Relaxed structures: I41/amd TiO2(101) on P-3m1 ZrSe2(0001)

4 cells of TiO2(101) on 6 of ZrSe2(0001), with [010] along [11-20]; the film is strained by +0.3% and −3.7% in the plane and +1.9% along its normal. The learned potential PET-MAD placed the film on the substrate, for up to three pairs of terminations. DFT then relaxed up to 6 Å on each side of the interface, with the rest of the substrate held and the rest of the film rigid, and the same atoms of each slab alone.

The interface (96 O, 48 Se, 48 Ti and 24 Zr atoms), relaxed in r2SCAN+rVV10:
216
Lattice="3.7959 0 0 0 19.7241 0 0 0 57.6" pbc="T T F"
Se 1.899 1.095 6.619
Se 0.001 4.383 6.619
Se 1.899 7.67 6.619
Se 0.001 10.957 6.619
Se 1.899 14.245 6.619
Se 0.001 17.532 6.619
Zr 1.893 3.279 8.182
Zr 3.791 6.566 8.182
Zr 1.893 9.853 8.182
Zr 3.791 13.141 8.182
Zr 1.893 16.428 8.182
Zr 3.791 19.715 8.182
Se 3.794 2.193 9.739
Se 1.897 5.48 9.739
Se 3.794 8.768 9.739
Se 1.897 12.055 9.739
Se 3.794 15.342 9.739
Se 1.897 18.63 9.739
Se 1.898 1.096 12.758
Se 0 4.383 12.758
Se 1.898 7.671 12.758
Se 0 10.958 12.758
Se 1.898 14.245 12.758
Se 0 17.532 12.758
Zr 0 0 14.325
Zr 1.898 3.287 14.325
Zr 0 6.575 14.325
Zr 1.898 9.862 14.325
Zr 0 13.149 14.325
Zr 1.898 16.437 14.325
Se 0 2.192 15.893
Se 1.898 5.479 15.893
Se 0 8.766 15.893
Se 1.898 12.054 15.893
Se 0 15.341 15.893
Se 1.898 18.628 15.893
Se 1.898 1.096 18.95
Se 0 4.383 18.95
Se 1.898 7.671 18.95
Se 0 10.958 18.95
Se 1.898 14.245 18.95
Se 0 17.532 18.95
Zr 0 0 20.518
Zr 1.898 3.287 20.518
Zr 0 6.575 20.518
Zr 1.898 9.862 20.518
Zr 0 13.149 20.518
Zr 1.898 16.437 20.518
Se 0 2.192 22.085
Se 1.898 5.479 22.085
Se 0 8.766 22.085
Se 1.898 12.054 22.085
Se 0 15.341 22.085
Se 1.898 18.628 22.085
Se 1.904 14.205 25.043
Se 0.006 17.513 24.963
Se 1.904 1.23 25.057
Se 0.006 10.909 25.136
Se 0.006 4.438 25.319
Se 1.904 7.61 25.3
Zr 0.006 19.701 26.498
Zr 0.006 13.153 26.634
Zr 1.904 16.439 26.552
Zr 1.905 9.877 26.746
Zr 1.904 3.278 26.824
Zr 0.006 6.611 26.931
Se 1.904 18.635 28.044
Se 0.006 15.386 28.147
Se 1.904 12.12 28.228
Se 0.006 2.041 28.267
Se 0.006 8.855 28.364
Se 1.904 5.451 28.487
O 1.904 8.364 30.838
O 0.007 13.285 30.848
O 0.006 3.483 30.871
O 1.905 18.219 30.878
O 1.904 1.361 31.434
O 0.006 6.288 31.452
O 1.905 11.206 31.462
O 0.007 16.145 31.483
Ti 0.006 1.844 31.621
Ti 1.904 6.74 31.616
Ti 0.006 11.669 31.653
Ti 1.905 16.607 31.68
Ti 1.905 9.45 32.349
O 0.006 9.775 32.311
Ti 0.009 14.385 32.347
O 1.905 14.705 32.318
O 0.006 19.669 32.317
Ti 0.006 4.558 32.378
O 1.904 4.872 32.351
Ti 1.904 19.346 32.359
O 0.007 2.671 33.21
O 1.904 7.601 33.197
O 0.007 12.527 33.215
O 1.905 17.469 33.233
O 0.007 4.906 34.372
O 1.905 9.837 34.358
O 0.007 14.766 34.36
O 1.905 19.702 34.363
Ti 0.006 3.151 35.106
Ti 1.905 8.087 35.096
Ti 0.006 13.019 35.11
Ti 1.907 17.949 35.117
O 1.905 2.794 35.227
O 0.007 7.727 35.219
O 1.905 12.66 35.227
O 0.007 17.591 35.236
O 0.007 1.332 35.924
O 1.905 6.266 35.92
O 0.007 11.195 35.92
O 1.905 16.124 35.922
Ti 1.904 1.02 36.055
Ti 0.006 5.951 36.055
Ti 1.904 10.882 36.055
Ti 0.006 15.813 36.055
O 0.006 4.128 36.738
O 1.904 9.059 36.738
O 0.006 13.99 36.738
O 1.904 18.921 36.738
O 1.907 1.357 37.952
O 0.009 6.288 37.952
O 1.907 11.219 37.952
O 0.009 16.15 37.952
Ti 0.014 4.465 38.63
Ti 1.911 9.396 38.63
Ti 0.014 14.327 38.63
Ti 1.911 19.258 38.63
O 1.905 4.141 38.792
O 0.007 9.072 38.792
O 1.905 14.003 38.792
O 0.007 18.934 38.792
O 0.008 2.691 39.482
O 1.906 7.622 39.482
O 0.008 12.553 39.482
O 1.906 17.484 39.482
Ti 1.904 2.367 39.639
Ti 0.006 7.298 39.639
Ti 1.904 12.229 39.639
Ti 0.006 17.16 39.639
O 1.904 0.544 40.322
O 0.006 5.476 40.322
O 1.904 10.406 40.322
O 0.006 15.338 40.322
O 1.907 2.705 41.536
O 0.009 7.636 41.536
O 1.907 12.567 41.536
O 0.009 17.498 41.536
Ti 1.911 0.881 42.214
Ti 0.014 5.812 42.214
Ti 1.911 10.743 42.214
Ti 0.014 15.674 42.214
O 0.007 0.557 42.376
O 1.905 5.488 42.376
O 0.007 10.419 42.376
O 1.905 15.35 42.376
O 0.008 4.038 43.066
O 1.906 8.969 43.066
O 0.008 13.9 43.066
O 1.906 18.831 43.066
Ti 1.904 3.714 43.224
Ti 0.006 8.646 43.224
Ti 1.904 13.576 43.224
Ti 0.006 18.508 43.224
O 1.904 1.892 43.906
O 0.006 6.823 43.906
O 1.904 11.754 43.906
O 0.006 16.685 43.906
O 1.907 4.052 45.12
O 0.009 8.983 45.12
O 1.907 13.914 45.12
O 0.009 18.845 45.12
Ti 1.911 2.228 45.798
Ti 0.014 7.159 45.798
Ti 1.911 12.09 45.798
Ti 0.014 17.021 45.798
O 0.007 1.905 45.96
O 1.905 6.836 45.96
O 0.007 11.767 45.96
O 1.905 16.698 45.96
O 1.905 0.444 46.62
O 0.008 5.375 46.62
O 1.905 10.306 46.62
O 0.008 15.237 46.62
Ti 0.011 0.088 46.749
Ti 1.909 5.019 46.749
Ti 0.011 9.95 46.749
Ti 1.909 14.881 46.749
O 1.903 3.272 47.494
O 0.005 8.203 47.494
O 1.903 13.134 47.494
O 0.005 18.065 47.494
O 0.007 0.58 48.64
O 1.905 5.511 48.64
O 0.007 10.442 48.64
O 1.905 15.373 48.64
O 0.006 3.331 49.527
Ti 1.905 3.658 49.516
O 1.904 8.262 49.527
Ti 0.007 8.589 49.516
O 0.006 13.193 49.527
Ti 1.905 13.52 49.516
O 1.904 18.124 49.527
Ti 0.007 18.451 49.516
Ti 0.006 1.447 50.195
Ti 1.904 6.378 50.195
Ti 0.006 11.309 50.195
Ti 1.904 16.24 50.195
O 1.904 1.907 50.415
O 0.006 6.838 50.415
O 1.904 11.769 50.415
O 0.006 16.7 50.415
O 1.902 4.758 51.003
O 0.004 9.689 51.003
O 1.902 14.62 51.003
O 0.004 19.551 51.003

The strained slab of I41/amd TiO2(101) alone (96 O and 48 Ti atoms), relaxed in r2SCAN+rVV10:
144
Lattice="3.7959 0 0 0 19.7241 0 0 0 33.6" pbc="T T F"
O 0.008 3.4 6.719
O 1.905 8.331 6.719
O 0.008 13.262 6.719
O 1.906 18.193 6.719
O 1.906 1.324 7.325
O 0.008 6.255 7.325
O 1.905 11.186 7.325
O 0.008 16.117 7.325
Ti 0.008 1.793 7.527
Ti 1.906 6.724 7.527
Ti 0.007 11.655 7.527
Ti 1.905 16.586 7.527
Ti 0.009 4.507 8.211
O 1.906 4.827 8.192
Ti 1.905 9.438 8.211
O 0.007 9.758 8.192
Ti 0.009 14.369 8.211
O 1.905 14.689 8.192
Ti 1.907 19.3 8.211
O 0.008 19.62 8.192
O 0.008 2.651 9.088
O 1.906 7.582 9.088
O 0.008 12.513 9.088
O 1.906 17.444 9.088
O 0.009 4.895 10.229
O 1.906 9.826 10.229
O 0.008 14.757 10.229
O 1.907 19.688 10.229
Ti 0.009 3.153 10.979
Ti 1.907 8.084 10.979
Ti 0.007 13.015 10.979
Ti 1.907 17.946 10.979
O 1.907 2.79 11.099
O 0.009 7.721 11.099
O 1.906 12.652 11.099
O 0.009 17.583 11.099
O 0.009 1.325 11.793
O 1.907 6.256 11.793
O 0.009 11.187 11.793
O 1.907 16.118 11.793
Ti 1.906 1.015 11.923
Ti 0.008 5.946 11.923
Ti 1.906 10.877 11.923
Ti 0.008 15.808 11.923
O 0.008 4.123 12.606
O 1.906 9.054 12.606
O 0.008 13.985 12.606
O 1.906 18.916 12.606
O 1.909 1.352 13.82
O 0.011 6.283 13.82
O 1.909 11.214 13.82
O 0.011 16.145 13.82
Ti 0.016 4.46 14.498
Ti 1.914 9.39 14.498
Ti 0.016 14.322 14.498
Ti 1.914 19.253 14.498
O 1.907 4.136 14.66
O 0.009 9.067 14.66
O 1.907 13.998 14.66
O 0.009 18.929 14.66
O 0.01 2.685 15.35
O 1.908 7.616 15.35
O 0.01 12.547 15.35
O 1.908 17.478 15.35
Ti 1.906 2.362 15.508
Ti 0.008 7.293 15.508
Ti 1.906 12.224 15.508
Ti 0.008 17.155 15.508
O 1.906 0.539 16.19
O 0.008 5.47 16.19
O 1.906 10.401 16.19
O 0.008 15.332 16.19
O 1.909 2.699 17.404
O 0.011 7.63 17.404
O 1.909 12.561 17.404
O 0.011 17.492 17.404
Ti 1.914 0.876 18.082
Ti 0.016 5.807 18.082
Ti 1.914 10.738 18.082
Ti 0.016 15.669 18.082
O 0.009 0.552 18.244
O 1.907 5.483 18.244
O 0.009 10.414 18.244
O 1.907 15.345 18.244
O 0.01 4.032 18.934
O 1.908 8.963 18.934
O 0.01 13.895 18.934
O 1.908 18.826 18.934
Ti 1.906 3.709 19.092
Ti 0.008 8.64 19.092
Ti 1.906 13.571 19.092
Ti 0.008 18.502 19.092
O 1.906 1.886 19.774
O 0.008 6.817 19.774
O 1.906 11.748 19.774
O 0.008 16.679 19.774
O 1.909 4.046 20.989
O 0.011 8.977 20.989
O 1.909 13.908 20.989
O 0.011 18.84 20.989
Ti 1.914 2.223 21.666
Ti 0.016 7.154 21.666
Ti 1.914 12.085 21.666
Ti 0.016 17.016 21.666
O 0.009 1.899 21.829
O 1.907 6.83 21.829
O 0.009 11.761 21.829
O 1.907 16.692 21.829
O 1.908 0.438 22.488
O 0.01 5.369 22.488
O 1.908 10.3 22.488
O 0.01 15.231 22.488
Ti 0.013 0.083 22.618
Ti 1.911 5.014 22.618
Ti 0.013 9.945 22.618
Ti 1.911 14.876 22.618
O 1.905 3.266 23.362
O 0.007 8.197 23.362
O 1.905 13.128 23.362
O 0.007 18.059 23.362
O 0.009 0.574 24.509
O 1.907 5.505 24.509
O 0.009 10.436 24.509
O 1.907 15.367 24.509
O 0.008 3.326 25.395
Ti 1.907 3.653 25.384
O 1.906 8.257 25.395
Ti 0.009 8.584 25.384
O 0.008 13.188 25.395
Ti 1.907 13.515 25.384
O 1.906 18.119 25.395
Ti 0.009 18.446 25.384
Ti 0.009 1.442 26.064
Ti 1.906 6.373 26.064
Ti 0.009 11.304 26.064
Ti 1.906 16.235 26.064
O 1.906 1.902 26.283
O 0.008 6.833 26.283
O 1.906 11.764 26.283
O 0.008 16.695 26.283
O 1.904 4.753 26.871
O 0.006 9.684 26.871
O 1.904 14.615 26.871
O 0.006 19.546 26.871
